Relaxed structures from a DFT study of these cases:
- a Si vacancy near the interface of nitrided SiO2 on 4H-SiC(11-20)
- a Si vacancy with added 4 H near the interface of nitrided SiO2 on 4H-SiC(11-20)

They can include metastable forms and reference structures, such as a clean host or a free molecule. Learned potentials proposed many of the starting structures, and made any amorphous part.

A periodic cell (C68H4N12O60Si106, charge +1, net moment 1 μB), relaxed in r2SCAN:
250
Lattice="10.6618 0 0 0 10.0772 0 0.2082 1.0451 27.3764" pbc="T T T"
Si 2.627 0.178 0.593
C 2.717 2.14 0.561
Si 0.942 2.891 0.633
Si 8.009 0.412 0.722
Si 9.942 5.395 0.68
Si 6.19 7.826 0.712
C 6.295 9.7 0.704
Si 6.261 2.865 0.783
Si 4.579 5.296 0.776
Si 0.927 7.851 0.77
N 7.845 2.162 0.915
N 6.203 4.617 0.905
N 0.867 4.653 0.858
N 4.616 7.048 0.912
N 10.001 7.145 0.906
N 0.997 9.614 0.853
C 0.033 2.139 2.135
C 8.925 4.679 2.13
C 3.609 9.67 2.131
Si 0.066 0.25 2.168
Si 5.366 0.275 2.198
Si 3.574 2.755 2.199
Si 8.904 2.788 2.176
C 3.573 4.653 2.223
Si 1.81 5.284 2.203
Si 7.156 5.296 2.201
C 1.864 7.165 2.226
C 7.194 7.183 2.164
Si 3.635 7.765 2.207
Si 8.969 7.81 2.182
C 8.953 9.712 2.16
C 5.339 2.158 2.251
Si 2.709 0.231 3.707
Si 8.059 0.26 3.732
C 2.685 2.13 3.731
Si 0.909 2.763 3.721
Si 9.812 5.294 3.727
Si 6.286 7.811 3.738
C 0.928 9.698 3.744
C 6.276 9.703 3.734
C 8.055 2.162 3.756
Si 6.262 2.779 3.764
C 0.925 4.656 3.754
C 6.275 4.673 3.769
Si 4.484 5.286 3.761
C 4.506 7.187 3.772
C 9.818 7.195 3.759
Si 0.945 7.806 3.754
Si 0.049 0.252 5.28
Si 5.382 0.253 5.269
C 0.041 2.145 5.281
C 5.372 2.148 5.298
Si 3.59 2.764 5.274
Si 8.93 2.773 5.289
C 3.594 4.653 5.296
C 8.928 4.663 5.283
Si 1.815 5.284 5.285
Si 7.154 5.295 5.295
C 1.827 7.182 5.296
C 7.162 7.19 5.297
Si 3.606 7.81 5.287
Si 8.937 7.813 5.29
C 3.602 9.699 5.268
C 8.934 9.7 5.284
C 2.707 2.147 6.827
C 8.038 2.149 6.837
Si 0.93 2.768 6.817
Si 6.262 2.776 6.827
C 0.931 4.656 6.831
C 6.265 4.666 6.844
Si 4.484 5.29 6.826
Si 9.82 5.29 6.819
C 4.486 7.187 6.835
C 9.819 7.185 6.838
Si 0.934 7.809 6.822
Si 6.26 7.816 6.823
C 0.934 9.697 6.832
C 6.264 9.702 6.819
Si 2.708 10.331 6.809
Si 8.043 10.333 6.816
Si 5.372 10.339 8.341
C 10.705 2.143 8.367
C 5.374 2.16 8.372
Si 3.591 2.774 8.367
Si 8.929 2.765 8.369
C 3.597 4.663 8.369
C 8.931 4.655 8.369
Si 1.816 5.286 8.362
Si 7.161 5.294 8.368
C 1.812 7.183 8.368
C 7.158 7.188 8.39
Si 3.591 7.817 8.356
Si 8.931 7.813 8.361
C 3.594 9.706 8.362
C 8.931 9.697 8.365
Si 10.707 10.328 8.369
C 8.034 2.141 9.919
C 2.703 2.153 9.923
Si 0.919 2.76 9.91
Si 6.264 2.783 9.904
C 0.931 4.65 9.909
C 6.277 4.698 9.928
Si 4.488 5.296 9.894
Si 9.813 5.272 9.907
C 4.5 7.193 9.899
C 9.776 7.17 9.924
Si 0.927 7.803 9.901
Si 6.24 7.836 9.877
C 0.926 9.691 9.927
C 6.266 9.698 9.88
Si 2.702 10.335 9.903
Si 8.045 10.325 9.896
C 5.387 2.169 11.438
C 3.644 4.682 11.447
Si 1.845 5.266 11.432
C 1.839 7.174 11.407
Si 3.614 7.828 11.419
C 3.59 9.715 11.444
C 8.918 9.671 11.446
Si 5.373 10.338 11.391
C 10.688 2.127 11.455
Si 8.897 2.727 11.479
Si 3.591 2.78 11.465
C 8.906 4.66 11.464
Si 7.133 5.296 11.482
N 7.047 7.275 11.513
Si 8.951 7.814 11.47
Si 10.706 10.3 11.485
C 6.082 7.966 12.645
C 4.726 7.274 12.918
C 6.259 9.504 12.865
C 2.671 2.141 13.045
Si 0.89 2.696 13.03
Si 6.275 2.77 13.001
C 0.963 4.607 12.98
Si 9.878 5.242 12.97
Si 4.559 5.333 12.988
C 9.866 7.127 12.96
Si 1.012 7.773 12.973
Si 8.042 10.198 13.027
Si 2.696 10.335 13.008
C 8.002 2.061 13.058
C 6.333 4.71 13.059
C 0.941 9.652 13.082
N 5.25 2.087 14.239
N 2.129 7.075 14.166
N 10.566 1.942 14.326
N 3.571 4.629 14.286
Si 5.356 10.38 14.336
Si 1.958 5.351 14.395
Si 3.691 7.83 14.437
N 8.981 9.468 14.354
Si 3.679 2.862 14.461
Si 7.389 5.471 14.511
Si 8.91 7.667 14.489
C 3.652 9.678 14.469
Si 8.996 2.71 14.557
C 9.078 4.607 14.567
Si 10.575 10.263 14.578
H 3.163 10.012 15.394
O 6.384 10.037 15.522
O 1.025 5.13 15.728
H 8.407 2.229 15.824
O 6.519 5.085 15.817
O 9.777 7.056 15.763
Si 10.082 5.437 15.941
O 4.296 7.324 15.855
O 3.167 2.541 15.981
O 0.435 9.857 16.084
O 4.191 4.691 17.099
Si 6.422 10.015 17.121
Si 5.766 5.089 17.237
Si 3.365 3.333 17.407
O 9.615 4.984 17.414
Si 4.652 7.62 17.414
O 5.141 9.151 17.587
O 7.786 9.323 17.571
O 6.444 1.436 17.669
Si 0.535 9.975 17.722
O 5.835 6.591 17.817
O 0.386 1.456 18.092
O 1.931 3.567 18.082
O 6.453 4.002 18.203
O 1.968 9.478 18.278
O 3.395 7.365 18.387
O 4.265 2.506 18.475
O 10.09 9.133 18.565
Si 5.876 2.562 18.661
Si 0.971 2.643 19.012
Si 9.91 4.997 19.009
Si 8.534 9.261 19.003
O 0.458 6.036 19.314
Si 2.754 8.518 19.328
O 10.363 3.521 19.481
O 7.893 7.997 19.771
O 8.636 5.475 19.894
O 8.279 10.569 19.927
O 3.981 9.28 20.048
O 6.345 2.306 20.165
O 1.843 2.105 20.254
O 1.799 7.911 20.485
Si 0.674 6.789 20.739
Si 8.441 6.849 20.76
Si 7.226 1.194 20.948
O 9.907 7.4 21.215
O 6.161 10.145 21.447
Si 4.58 9.761 21.469
Si 2.361 1.809 21.744
O 3.754 1.015 21.83
O 1.049 5.718 21.899
O 7.471 6.616 22.021
O 8.07 1.964 22.098
O 1.18 0.957 22.467
O 4.319 8.571 22.531
O 2.654 3.148 22.612
O 9.691 4.121 22.634
O 7.01 4.212 22.926
Si 8.338 3.276 23.024
Si 0.191 5.155 23.16
Si 6.847 5.788 23.285
O 5.312 6.299 23.555
Si 4.947 7.875 23.843
O 10.192 6.365 23.976
O 6.399 8.527 24.062
Si 1.027 10.834 24.065
Si 2.325 3.382 24.181
O 1.215 4.537 24.236
O 10.14 10.713 24.442
O 1.913 9.578 24.522
O 8.594 2.784 24.554
O 7.7 5.977 24.659
O 1.657 2.051 24.812
O 7.564 10.524 25.021
O 3.607 3.742 25.082
Si 9.103 6.657 25.111
O 4.013 8.219 25.136
O 8.891 8.257 25.054
Si 8.899 1.334 25.189
Si 7.436 8.934 25.201
Si 2.853 9.169 25.768
Si 4.04 4 26.612
O 9.532 6.125 26.582
O 6.91 8.402 26.632
O 3.39 10.491 26.617
O 9.168 1.332 26.781
O 5.592 3.482 26.834
H 0.402 3.624 26.779
O 4.106 5.628 26.846
O 1.888 8.371 26.801
H 5.964 11.089 27.188

A periodic cell (C68H4N12O60Si106, charge +1, net moment 1 μB), relaxed in r2SCAN:
250
Lattice="10.6618 0 0 0 10.0772 0 0.2082 1.0451 27.3764" pbc="T T T"
Si 2.631 0.176 0.607
C 2.72 2.137 0.573
Si 0.945 2.887 0.643
Si 8.013 0.412 0.728
Si 9.943 5.393 0.681
Si 6.194 7.824 0.724
C 6.299 9.697 0.72
Si 6.262 2.861 0.793
Si 4.582 5.294 0.786
Si 0.93 7.848 0.78
N 7.847 2.161 0.925
N 6.206 4.614 0.913
N 0.869 4.65 0.864
N 4.62 7.045 0.923
N 10.004 7.142 0.913
N 1.001 9.611 0.866
C 0.037 2.135 2.146
C 8.929 4.676 2.134
C 3.614 9.666 2.145
Si 0.071 0.246 2.181
Si 5.372 0.271 2.218
Si 3.578 2.751 2.211
Si 8.908 2.786 2.185
C 3.576 4.649 2.232
Si 1.813 5.28 2.211
Si 7.159 5.292 2.209
C 1.868 7.161 2.236
C 7.198 7.18 2.175
Si 3.64 7.76 2.22
Si 8.974 7.807 2.192
C 8.957 9.709 2.167
C 5.343 2.154 2.262
Si 2.715 0.226 3.724
Si 8.065 0.256 3.746
C 2.69 2.125 3.743
Si 0.914 2.759 3.731
Si 9.816 5.291 3.734
C 8.06 2.158 3.766
Si 6.267 2.774 3.775
C 0.929 4.652 3.762
C 6.28 4.668 3.776
Si 4.489 5.281 3.771
C 4.511 7.182 3.784
C 9.823 7.192 3.768
Si 0.951 7.801 3.766
Si 6.292 7.805 3.754
C 0.933 9.694 3.759
C 6.282 9.698 3.757
Si 0.055 0.247 5.296
Si 5.389 0.246 5.3
C 0.046 2.14 5.292
C 5.378 2.141 5.309
Si 3.595 2.757 5.285
Si 8.935 2.769 5.298
C 3.599 4.647 5.305
C 8.934 4.659 5.289
Si 1.821 5.28 5.294
Si 7.159 5.291 5.303
C 1.835 7.178 5.307
C 7.168 7.186 5.311
Si 3.615 7.803 5.303
Si 8.943 7.807 5.303
C 3.609 9.692 5.288
C 8.939 9.696 5.3
C 2.712 2.139 6.838
C 8.044 2.143 6.846
Si 0.936 2.764 6.826
Si 6.267 2.767 6.836
C 0.937 4.652 6.839
C 6.271 4.659 6.847
Si 4.492 5.283 6.834
Si 9.826 5.287 6.826
C 4.498 7.18 6.849
C 9.828 7.182 6.847
Si 0.943 7.803 6.835
Si 2.717 10.324 6.829
Si 8.05 10.327 6.837
Si 6.274 7.805 6.85
C 0.941 9.692 6.851
C 6.272 9.693 6.864
C 5.375 2.14 8.376
C 10.71 2.139 8.377
Si 3.599 2.765 8.374
Si 8.935 2.765 8.373
C 3.603 4.653 8.375
C 8.937 4.653 8.373
Si 1.826 5.282 8.368
Si 7.164 5.29 8.373
C 1.829 7.179 8.375
C 7.168 7.187 8.41
Si 3.607 7.803 8.375
Si 8.943 7.803 8.38
C 3.602 9.693 8.389
C 8.937 9.692 8.389
Si 5.375 10.327 8.397
Si 10.715 10.324 8.387
C 2.708 2.139 9.931
C 8.039 2.139 9.924
Si 0.929 2.759 9.913
Si 6.264 2.774 9.89
C 0.939 4.649 9.914
C 6.273 4.654 9.905
Si 4.497 5.284 9.898
Si 9.825 5.275 9.907
C 4.513 7.18 9.905
C 9.823 7.173 9.928
Si 0.96 7.794 9.915
Si 2.721 10.323 9.927
Si 8.045 10.328 9.913
Si 6.274 7.801 9.953
C 0.937 9.685 9.954
C 6.273 9.696 9.987
C 5.372 2.184 11.428
C 3.62 4.668 11.442
Si 1.839 5.276 11.439
Si 7.153 5.253 11.442
C 1.889 7.184 11.429
C 10.702 2.128 11.46
Si 3.577 2.783 11.465
Si 8.926 2.753 11.455
C 8.931 4.637 11.456
Si 3.701 7.795 11.461
Si 8.946 7.778 11.468
C 3.617 9.696 11.494
C 8.9 9.679 11.465
Si 10.72 10.313 11.503
Si 5.366 10.397 11.491
C 7.111 7.171 11.552
C 6.386 7.421 12.885
C 8.01 2.131 13.049
Si 0.891 2.73 13.027
Si 6.246 2.787 12.973
C 0.942 4.632 12.992
C 6.273 4.627 12.998
Si 4.513 5.281 12.989
Si 9.852 5.277 12.969
C 4.822 7.18 12.979
C 9.916 7.168 12.976
Si 1.041 7.794 12.98
Si 2.698 10.341 13.026
Si 8.155 10.359 13.017
C 2.666 2.148 13.05
C 0.946 9.677 13.101
N 7.223 7.103 14.059
N 2.165 7.116 14.167
Si 5.366 10.519 14.226
N 10.563 1.999 14.335
N 5.236 2.182 14.267
N 3.511 4.64 14.31
N 8.979 9.575 14.329
Si 1.911 5.406 14.41
Si 7.212 5.355 14.433
Si 3.764 7.808 14.424
Si 8.846 7.803 14.362
C 3.726 9.674 14.424
Si 3.637 2.895 14.472
C 8.983 4.661 14.539
Si 8.989 2.771 14.565
Si 10.601 10.326 14.585
H 3.33 10.007 15.396
O 6.415 10.03 15.356
O 0.887 5.296 15.7
O 9.435 7.105 15.726
H 8.398 2.263 15.819
O 6.441 4.96 15.787
Si 9.928 5.529 15.912
O 4.285 7.298 15.862
O 3.12 2.534 15.98
O 0.437 9.876 16.078
Si 6.448 10.023 16.979
O 4.149 4.683 17.126
Si 5.734 5.054 17.225
Si 3.331 3.317 17.409
O 9.527 5.056 17.398
Si 4.689 7.613 17.394
O 6.404 1.45 17.517
O 5.193 9.146 17.489
O 7.817 9.374 17.484
Si 0.542 9.971 17.72
O 5.862 6.564 17.776
O 0.377 1.443 18.108
O 1.898 3.569 18.075
O 6.419 3.977 18.2
O 1.978 9.468 18.259
O 4.235 2.459 18.446
O 3.446 7.376 18.387
O 10.09 9.11 18.529
Si 5.851 2.515 18.593
Si 8.527 9.258 18.938
Si 0.937 2.654 19.011
Si 9.867 5.019 18.984
O 0.429 6.042 19.289
Si 2.772 8.517 19.314
O 10.311 3.531 19.427
O 7.873 7.99 19.694
O 8.611 5.482 19.901
O 8.282 10.549 19.889
O 3.999 9.284 20.03
O 6.326 2.228 20.084
O 1.804 2.148 20.269
O 1.801 7.905 20.454
Si 0.654 6.803 20.709
Si 8.421 6.877 20.73
Si 7.228 1.173 20.911
O 9.889 7.436 21.171
O 6.172 10.133 21.449
Si 4.585 9.77 21.457
Si 2.359 1.823 21.742
O 3.757 1.032 21.788
O 1.022 5.735 21.873
O 8.058 1.983 22.044
O 7.46 6.661 22.003
O 1.192 0.959 22.471
O 4.309 8.594 22.53
O 2.667 3.152 22.619
O 9.696 4.114 22.62
O 7.016 4.239 22.886
Si 8.329 3.282 22.991
Si 0.184 5.164 23.143
Si 6.845 5.811 23.262
O 5.307 6.312 23.533
Si 4.938 7.886 23.837
O 10.179 6.368 23.962
O 6.389 8.532 24.068
Si 1.021 10.847 24.07
Si 2.323 3.395 24.184
O 1.221 4.558 24.215
O 10.13 10.727 24.432
O 8.565 2.78 24.521
O 1.903 9.593 24.538
O 7.693 5.986 24.642
O 1.642 2.07 24.814
O 7.554 10.524 25.022
O 3.601 3.748 25.093
Si 9.097 6.66 25.106
O 4.002 8.222 25.131
O 8.885 8.26 25.054
Si 8.885 1.343 25.181
Si 7.43 8.935 25.207
Si 2.849 9.173 25.776
Si 4.041 3.999 26.623
O 9.534 6.128 26.578
O 6.91 8.404 26.639
O 3.392 10.491 26.627
O 9.158 1.347 26.773
O 5.592 3.48 26.844
H 0.407 3.62 26.788
O 1.89 8.371 26.809
O 4.108 5.627 26.855
H 5.961 11.088 27.209

A periodic cell (C68H4N12O60Si106, net moment 2 μB), relaxed in r2SCAN:
250
Lattice="10.6618 0 0 0 10.0772 0 0.2082 1.0451 27.3764" pbc="T T T"
Si 2.634 0.173 0.615
C 2.721 2.135 0.578
Si 8.014 0.412 0.733
Si 0.945 2.885 0.651
Si 9.943 5.39 0.688
Si 6.196 7.822 0.733
C 6.301 9.695 0.726
Si 6.262 2.859 0.803
Si 4.583 5.292 0.795
Si 0.932 7.845 0.786
N 7.848 2.16 0.928
N 0.87 4.648 0.866
N 6.207 4.612 0.917
N 4.621 7.044 0.925
N 10.005 7.14 0.914
N 1.003 9.609 0.867
C 0.038 2.133 2.149
C 8.93 4.674 2.138
C 3.616 9.664 2.148
Si 0.073 0.244 2.188
Si 5.374 0.268 2.228
Si 3.579 2.749 2.22
Si 8.908 2.784 2.194
C 3.577 4.647 2.236
Si 1.813 5.277 2.218
Si 7.16 5.29 2.219
C 1.869 7.159 2.238
C 7.2 7.178 2.179
Si 3.642 7.758 2.228
Si 8.976 7.804 2.199
C 8.959 9.707 2.168
C 5.344 2.151 2.267
Si 2.717 0.223 3.733
C 2.691 2.123 3.746
Si 0.915 2.757 3.74
Si 9.817 5.289 3.743
Si 8.066 0.254 3.755
C 8.061 2.156 3.77
Si 6.268 2.772 3.786
C 0.93 4.65 3.765
C 6.281 4.667 3.781
Si 4.489 5.279 3.78
C 4.512 7.18 3.787
C 9.824 7.191 3.771
Si 0.953 7.799 3.774
Si 6.294 7.804 3.765
C 0.934 9.692 3.761
C 6.283 9.696 3.764
Si 0.056 0.244 5.305
Si 5.391 0.243 5.316
C 0.047 2.138 5.295
C 5.379 2.139 5.315
Si 3.596 2.755 5.296
Si 8.935 2.767 5.31
C 3.6 4.645 5.308
C 8.935 4.657 5.292
Si 1.822 5.278 5.303
Si 7.16 5.289 5.314
C 1.836 7.176 5.309
C 7.169 7.184 5.316
Si 3.617 7.801 5.313
Si 8.944 7.806 5.312
C 3.61 9.69 5.29
C 8.939 9.695 5.303
C 2.714 2.137 6.841
Si 0.937 2.761 6.836
Si 6.268 2.764 6.85
C 0.938 4.649 6.841
Si 4.493 5.281 6.844
Si 9.826 5.285 6.837
Si 0.944 7.802 6.844
Si 2.72 10.321 6.84
C 8.045 2.142 6.85
C 6.272 4.656 6.851
C 4.499 7.177 6.851
C 9.828 7.181 6.851
Si 6.276 7.805 6.864
C 0.941 9.691 6.851
C 6.272 9.692 6.876
Si 8.05 10.324 6.851
C 5.379 2.137 8.383
C 10.71 2.137 8.378
Si 3.602 2.76 8.385
Si 8.934 2.762 8.389
C 3.605 4.65 8.377
C 8.937 4.652 8.376
Si 1.828 5.281 8.376
Si 7.164 5.289 8.386
C 1.831 7.176 8.374
C 7.167 7.187 8.416
Si 3.609 7.802 8.384
Si 8.942 7.805 8.392
C 3.608 9.691 8.386
C 8.931 9.693 8.394
Si 5.382 10.323 8.431
Si 10.711 10.321 8.395
C 2.71 2.135 9.928
C 8.042 2.138 9.932
Si 0.933 2.757 9.92
Si 6.265 2.765 9.909
C 0.94 4.648 9.912
C 6.274 4.651 9.909
Si 4.5 5.282 9.907
Si 9.825 5.277 9.915
C 4.512 7.178 9.907
C 9.823 7.173 9.93
Si 0.957 7.798 9.917
C 0.942 9.686 9.938
Si 2.718 10.315 9.927
Si 8.048 10.322 9.947
Si 6.272 7.809 9.97
C 6.269 9.697 10.026
C 5.376 2.182 11.435
C 3.619 4.663 11.441
Si 1.84 5.274 11.441
Si 7.157 5.257 11.449
C 1.883 7.179 11.426
C 10.71 2.128 11.457
Si 8.932 2.75 11.475
Si 3.589 2.774 11.467
C 8.935 4.639 11.454
Si 3.689 7.801 11.46
Si 8.946 7.798 11.476
C 3.586 9.691 11.47
C 8.946 9.688 11.465
Si 10.722 10.309 11.494
C 7.109 7.173 11.558
Si 5.345 10.379 11.589
C 6.369 7.42 12.888
C 2.671 2.14 13.043
Si 0.898 2.724 13.025
Si 6.263 2.781 12.982
C 0.942 4.629 12.989
C 6.275 4.63 13.002
Si 4.513 5.276 12.99
Si 9.852 5.282 12.968
C 4.81 7.173 12.979
C 9.913 7.17 12.98
Si 1.035 7.796 12.979
Si 2.692 10.328 13.015
Si 8.115 10.326 13.041
C 8.036 2.144 13.05
C 0.95 9.677 13.089
N 7.221 7.118 14.064
Si 5.347 10.478 14.119
N 2.155 7.106 14.164
N 10.585 2.006 14.341
N 5.242 2.168 14.262
N 3.512 4.628 14.309
Si 1.912 5.396 14.404
Si 7.218 5.369 14.426
Si 3.747 7.81 14.417
Si 8.851 7.829 14.371
N 9.03 9.581 14.368
C 3.699 9.665 14.43
Si 9.002 2.771 14.548
Si 3.652 2.877 14.46
C 8.987 4.668 14.54
Si 10.618 10.326 14.575
O 6.379 9.999 15.299
H 3.291 9.995 15.395
O 0.891 5.289 15.702
O 9.438 7.107 15.733
H 8.421 2.273 15.813
O 6.448 4.975 15.787
Si 9.931 5.532 15.9
O 4.271 7.284 15.857
O 3.114 2.529 15.971
O 0.496 9.897 16.076
Si 6.426 10.019 16.912
O 4.147 4.68 17.124
Si 5.73 5.056 17.214
Si 3.329 3.311 17.39
O 9.536 5.059 17.396
Si 4.68 7.614 17.379
O 6.39 1.445 17.472
O 5.186 9.146 17.476
O 7.793 9.378 17.453
Si 0.549 9.981 17.707
O 5.846 6.562 17.784
O 0.364 1.446 18.128
O 1.901 3.568 18.074
O 6.414 3.972 18.188
O 1.975 9.492 18.291
O 4.229 2.452 18.434
O 3.437 7.385 18.383
O 10.082 9.112 18.493
Si 5.847 2.503 18.554
Si 8.517 9.261 18.893
Si 0.94 2.66 19.009
Si 9.875 5.027 18.974
O 0.435 6.054 19.288
Si 2.777 8.524 19.314
O 10.323 3.545 19.439
O 7.88 7.994 19.673
O 8.622 5.488 19.901
O 8.284 10.543 19.866
O 6.322 2.211 20.05
O 4.01 9.279 20.034
O 1.807 2.159 20.275
O 1.812 7.91 20.464
Si 0.658 6.813 20.705
Si 8.427 6.889 20.714
Si 7.232 1.172 20.881
O 9.893 7.446 21.17
O 6.182 10.138 21.45
Si 4.595 9.775 21.453
Si 2.366 1.826 21.74
O 3.763 1.034 21.787
O 1.024 5.744 21.873
O 8.059 1.993 22.014
O 7.466 6.675 21.992
O 1.199 0.963 22.475
O 4.317 8.605 22.535
O 2.678 3.151 22.625
O 9.701 4.116 22.618
O 7.023 4.248 22.87
Si 8.331 3.283 22.971
Si 0.188 5.167 23.139
Si 6.854 5.821 23.247
O 5.313 6.317 23.525
Si 4.941 7.888 23.837
O 10.184 6.369 23.965
O 6.394 8.529 24.076
Si 1.025 10.851 24.072
Si 2.327 3.397 24.187
O 1.225 4.559 24.211
O 10.133 10.732 24.432
O 8.557 2.775 24.502
O 1.905 9.595 24.542
O 7.698 5.988 24.633
O 1.643 2.073 24.817
O 7.557 10.522 25.019
O 3.602 3.75 25.099
Si 9.1 6.659 25.108
O 4.001 8.221 25.13
O 8.889 8.26 25.058
Si 8.884 1.346 25.177
Si 7.433 8.934 25.214
Si 2.85 9.173 25.781
Si 4.041 3.998 26.632
O 9.534 6.127 26.579
O 6.915 8.405 26.645
O 3.394 10.491 26.629
O 9.153 1.355 26.768
O 5.593 3.479 26.849
H 0.411 3.62 26.792
O 1.89 8.37 26.81
O 4.11 5.627 26.86
H 5.96 11.086 27.217
